Relaxed structures from a DFT study of SiF4 adsorbed on hydroxylated monoclinic ZrO2(-111), with 4.5 bridging OH per nm²

They can include metastable forms and reference structures, such as a clean host or a free molecule. Learned potentials proposed many of the starting structures, and made any amorphous part.

A slab (F4H12O78SiZr36), relaxed in r2SCAN+rVV10 with the first 45 atoms held:
131
Lattice="11.9703 0 0 -4.9808 11.1149 0 0 0 27" pbc="T T F"
H 0.136 2.003 5.001
H 6.455 5.707 5.001
H 0.808 9.414 5
H 7.439 2.711 5.131
H 1.79 6.416 5.131
H -3.862 10.115 5.135
O -0.314 2.757 5.399
O 6.005 6.461 5.4
O 0.357 10.167 5.4
O 7.946 3.331 5.665
O 2.297 7.037 5.664
O -3.355 10.739 5.665
O 10.665 0.424 6.316
O 5.014 4.129 6.315
O -0.636 7.834 6.316
O 4.149 0.677 6.63
O 8.146 0.699 6.563
Zr 9.684 2.355 6.648
O -1.501 4.382 6.631
O 2.496 4.404 6.561
Zr 4.033 6.059 6.648
O -3.155 8.109 6.562
O 4.819 8.087 6.63
Zr -1.617 9.764 6.647
Zr 3.741 2.632 7.046
Zr -1.91 6.337 7.046
Zr 4.411 10.042 7.046
Zr 6.226 0.108 7.101
Zr 0.575 3.813 7.1
Zr 6.894 7.518 7.101
O 1.75 2.014 7.175
O 8.07 5.719 7.178
O 2.42 9.424 7.178
Zr 0.501 0.4 7.405
Zr 6.821 4.106 7.405
Zr 1.17 7.811 7.405
O 5.89 2.14 7.743
O 0.24 5.845 7.743
O 6.559 9.55 7.743
O -0.659 2.231 8.026
O 5.661 5.936 8.027
O 0.011 9.641 8.027
O 8.57 3.07 8.241
O 2.919 6.775 8.241
O -2.731 10.48 8.24
O 3.799 3.01 8.979
O -1.861 6.714 8.988
O 4.473 10.428 8.999
O 6.693 0.191 9.319
O 1.022 3.898 9.302
O 7.352 7.599 9.331
O 0.237 0.313 9.544
O 6.572 4.02 9.546
O 0.912 7.73 9.546
Zr 5.561 2.025 9.835
Zr -0.095 5.739 9.841
Zr 6.221 9.447 9.874
O 4.247 0.466 10.014
O -1.411 4.17 10.034
O 4.917 7.875 10.026
Zr -0.271 2.334 10.155
Zr 6.04 6.038 10.173
Zr 0.39 9.753 10.166
Zr 8.625 3.55 10.276
Zr 2.967 7.258 10.257
Zr -2.683 10.965 10.257
O 9.747 1.731 10.447
O 4.092 5.431 10.395
O -1.564 9.136 10.41
Zr 8.451 0.146 10.6
Zr 2.772 3.869 10.564
Zr -2.881 7.573 10.59
O 1.786 1.877 10.857
O 8.106 5.555 10.918
O 2.461 9.292 10.892
O 7.298 1.986 11.101
O 1.641 5.69 11.087
O -4.003 9.411 11.116
O 4.554 2.918 11.414
O -1.116 6.604 11.435
O 5.223 10.304 11.496
O -0.204 2.847 12.165
O 6.093 6.516 12.2
O 0.442 10.226 12.182
O 3.316 7.306 12.367
O -2.322 11.07 12.391
O 8.973 3.619 12.515
O 8.16 0.083 12.729
O 2.455 3.756 12.657
O -3.219 7.472 12.693
Zr 1.54 1.779 13.017
Zr 2.175 9.171 13.014
Zr 7.841 5.482 13.061
O 0.236 0.196 13.281
Zr 7.672 2.052 13.288
Zr 2.144 5.792 13.314
O 0.934 7.599 13.275
Zr -3.556 9.513 13.336
Zr 4.566 3.256 13.358
O 6.585 3.869 13.363
Zr -1.074 7.009 13.369
Zr 5.257 10.64 13.501
O 5.76 1.462 13.682
Zr -1.173 3.69 13.752
O 4.185 5.216 13.782
O 0.181 5.251 13.754
Zr 4.966 7.217 13.786
O -1.47 8.948 13.78
Zr -0.689 10.958 13.777
O 6.495 8.927 13.879
O 3.991 9.071 13.998
O 9.833 1.647 14.087
O 3.326 1.757 14.108
O -2.33 5.492 14.118
O 0.559 2.711 14.645
O 1.089 10.017 14.738
O 6.702 6.291 14.759
O 3.005 6.828 15.022
O -2.661 10.547 15.026
H 1.648 10.576 15.291
H 0.283 2.149 15.392
O 7.935 2.088 15.432
H 7.194 6.804 15.407
H 2.559 7.57 15.444
H 1.86 0.135 15.498
F 4.243 11.043 15.617
F 10.127 3.276 15.81
Si 9.606 1.585 15.855
F 11.188 1.111 16.148
H 7.357 2.295 16.171
F 9.214 1.641 17.423

A slab (F4H12O78SiZr36), relaxed in r2SCAN+rVV10 with the first 45 atoms held:
131
Lattice="11.9703 0 0 -4.9808 11.1149 0 0 0 27" pbc="T T F"
H 0.136 2.003 5.001
H 6.455 5.707 5.001
H 0.808 9.414 5
H 7.439 2.711 5.131
H 1.79 6.416 5.131
H -3.862 10.115 5.135
O -0.314 2.757 5.399
O 6.005 6.461 5.4
O 0.357 10.167 5.4
O 7.946 3.331 5.665
O 2.297 7.037 5.664
O -3.355 10.739 5.665
O 10.665 0.424 6.316
O 5.014 4.129 6.315
O -0.636 7.834 6.316
O 4.149 0.677 6.63
O 8.146 0.699 6.563
Zr 9.684 2.355 6.648
O -1.501 4.382 6.631
O 2.496 4.404 6.561
Zr 4.033 6.059 6.648
O -3.155 8.109 6.562
O 4.819 8.087 6.63
Zr -1.617 9.764 6.647
Zr 3.741 2.632 7.046
Zr -1.91 6.337 7.046
Zr 4.411 10.042 7.046
Zr 6.226 0.108 7.101
Zr 0.575 3.813 7.1
Zr 6.894 7.518 7.101
O 1.75 2.014 7.175
O 8.07 5.719 7.178
O 2.42 9.424 7.178
Zr 0.501 0.4 7.405
Zr 6.821 4.106 7.405
Zr 1.17 7.811 7.405
O 5.89 2.14 7.743
O 0.24 5.845 7.743
O 6.559 9.55 7.743
O -0.659 2.231 8.026
O 5.661 5.936 8.027
O 0.011 9.641 8.027
O 8.57 3.07 8.241
O 2.919 6.775 8.241
O -2.731 10.48 8.24
O 3.798 3.008 8.981
O -1.861 6.713 8.987
O 4.474 10.428 8.998
O 6.694 0.194 9.321
O 1.024 3.897 9.303
O 7.352 7.598 9.329
O 0.238 0.314 9.545
O 6.573 4.02 9.545
O 0.912 7.729 9.546
Zr 5.559 2.028 9.837
Zr -0.093 5.738 9.84
Zr 6.223 9.446 9.873
O 4.249 0.467 10.018
O -1.41 4.17 10.035
O 4.918 7.875 10.027
Zr -0.269 2.334 10.16
Zr 6.039 6.038 10.171
Zr 0.39 9.752 10.166
Zr 8.628 3.552 10.273
Zr 2.967 7.257 10.258
Zr -2.683 10.967 10.258
O 9.746 1.732 10.447
O 4.091 5.432 10.391
O -1.564 9.136 10.409
Zr 8.451 0.144 10.597
Zr 2.772 3.868 10.568
Zr -2.881 7.574 10.587
O 1.79 1.877 10.859
O 8.106 5.555 10.918
O 2.461 9.29 10.89
O 7.301 1.991 11.108
O 1.64 5.688 11.09
O -4.003 9.413 11.113
O 4.561 2.931 11.418
O -1.117 6.603 11.432
O 5.224 10.303 11.492
O -0.204 2.837 12.168
O 6.092 6.507 12.199
O 0.437 10.213 12.181
O 3.313 7.301 12.365
O -2.322 11.073 12.391
O 8.971 3.626 12.517
O 8.156 0.076 12.721
O 2.455 3.754 12.664
O -3.222 7.476 12.687
Zr 1.536 1.78 13.023
Zr 2.174 9.17 13.013
Zr 7.84 5.487 13.062
O 0.235 0.194 13.278
Zr 7.672 2.047 13.273
Zr 2.142 5.789 13.316
O 0.935 7.596 13.275
Zr -3.555 9.516 13.335
Zr 4.572 3.253 13.368
O 6.599 3.865 13.404
Zr -1.072 7.017 13.363
Zr 5.256 10.635 13.495
O 5.76 1.452 13.636
Zr -1.186 3.699 13.757
O 4.186 5.216 13.785
O 0.179 5.251 13.767
Zr 4.964 7.211 13.784
O -1.472 8.949 13.783
Zr -0.686 10.961 13.776
O 6.499 8.926 13.883
O 3.995 9.065 13.988
O 9.814 1.633 14.079
O 3.33 1.76 14.112
O -2.332 5.516 14.123
O 0.537 2.694 14.655
O 1.09 10.023 14.734
O 6.708 6.307 14.762
O 3.001 6.829 15.022
O -2.66 10.553 15.025
H 1.635 10.58 15.305
F 7.839 1.945 15.411
H 0.244 2.115 15.381
H 7.196 6.891 15.352
H 2.556 7.574 15.44
H 1.868 0.145 15.499
F 4.186 11.028 15.589
Si 9.566 1.555 15.844
O 9.982 3.266 15.767
F 11.143 1.062 16.146
H 9.814 3.816 16.535
F 9.127 1.594 17.395

A slab (F4H12O78SiZr36), relaxed in r2SCAN+rVV10 with the first 45 atoms held:
131
Lattice="11.9703 0 0 -4.9808 11.1149 0 0 0 27" pbc="T T F"
H 0.136 2.003 5.001
H 6.455 5.707 5.001
H 0.808 9.414 5
H 7.439 2.711 5.131
H 1.79 6.416 5.131
H -3.862 10.115 5.135
O -0.314 2.757 5.399
O 6.005 6.461 5.4
O 0.357 10.167 5.4
O 7.946 3.331 5.665
O 2.297 7.037 5.664
O -3.355 10.739 5.665
O 10.665 0.424 6.316
O 5.014 4.129 6.315
O -0.636 7.834 6.316
O 4.149 0.677 6.63
O 8.146 0.699 6.563
Zr 9.684 2.355 6.648
O -1.501 4.382 6.631
O 2.496 4.404 6.561
Zr 4.033 6.059 6.648
O -3.155 8.109 6.562
O 4.819 8.087 6.63
Zr -1.617 9.764 6.647
Zr 3.741 2.632 7.046
Zr -1.91 6.337 7.046
Zr 4.411 10.042 7.046
Zr 6.226 0.108 7.101
Zr 0.575 3.813 7.1
Zr 6.894 7.518 7.101
O 1.75 2.014 7.175
O 8.07 5.719 7.178
O 2.42 9.424 7.178
Zr 0.501 0.4 7.405
Zr 6.821 4.106 7.405
Zr 1.17 7.811 7.405
O 5.89 2.14 7.743
O 0.24 5.845 7.743
O 6.559 9.55 7.743
O -0.659 2.231 8.026
O 5.661 5.936 8.027
O 0.011 9.641 8.027
O 8.57 3.07 8.241
O 2.919 6.775 8.241
O -2.731 10.48 8.24
O 3.789 3.01 8.988
O -1.847 6.724 8.998
O 4.469 10.421 8.979
O 6.673 0.193 9.303
O 1.032 3.894 9.33
O 7.362 7.601 9.318
O 0.253 0.316 9.545
O 6.563 4.026 9.546
O 0.907 7.723 9.545
Zr 5.556 2.034 9.841
Zr 6.23 9.436 9.835
Zr -0.099 5.742 9.874
O 4.239 0.466 10.034
O -1.403 4.171 10.025
O 4.917 7.876 10.014
Zr -0.28 2.334 10.172
Zr 6.041 6.049 10.166
Zr 0.399 9.744 10.155
Zr 8.618 3.553 10.258
Zr 2.967 7.261 10.258
Zr -2.675 10.96 10.276
O 9.743 1.727 10.395
O 4.087 5.431 10.411
O -1.553 9.142 10.447
Zr 8.422 0.165 10.564
Zr 2.77 3.869 10.59
Zr -2.85 7.556 10.6
O 1.787 1.851 10.918
O 8.111 5.588 10.892
O 2.457 9.287 10.857
O 7.292 1.986 11.087
O 1.648 5.706 11.115
O -4.002 9.396 11.101
O 4.534 2.899 11.436
O 5.224 10.327 11.414
O -1.097 6.599 11.496
O -0.226 2.813 12.199
O 6.093 6.523 12.182
O 0.467 10.258 12.166
O 8.967 3.602 12.367
O 3.329 7.366 12.39
O -2.327 11.031 12.514
O 8.107 0.052 12.657
O 2.432 3.768 12.693
O -3.141 7.494 12.729
Zr 7.826 5.467 13.015
Zr 2.21 9.189 13.017
Zr 1.522 1.778 13.06
Zr 7.795 2.088 13.315
O 6.585 3.895 13.272
Zr 2.095 5.809 13.336
O 0.907 7.607 13.278
Zr -3.628 9.463 13.288
O 0.266 0.166 13.36
Zr 4.577 3.305 13.369
Zr 5.236 10.667 13.358
Zr -1.062 6.936 13.501
O 6.43 8.873 13.684
O 5.833 1.547 13.755
O 9.836 1.512 13.784
Zr -1.352 3.513 13.785
O 4.181 5.244 13.782
Zr 4.962 7.254 13.776
Zr -0.503 11.101 13.752
O 0.176 5.223 13.88
O -2.327 5.367 13.997
O 3.321 1.788 14.118
O -1.468 9.058 14.085
O 3.997 9.168 14.108
O 1.229 10.121 14.645
O 6.74 6.313 14.737
O 0.384 2.586 14.759
O 8.656 3.126 15.021
O 2.989 6.845 15.025
H 7.3 6.869 15.294
H 0.876 3.102 15.405
H 8.211 3.87 15.443
O -3.362 9.509 15.432
H 0.955 9.559 15.392
H 2.528 7.548 15.497
F -2.085 7.342 15.613
F -1.164 10.684 15.811
Si -1.694 8.996 15.853
F -0.113 8.512 16.141
H -3.939 9.714 16.171
F -2.082 9.049 17.422
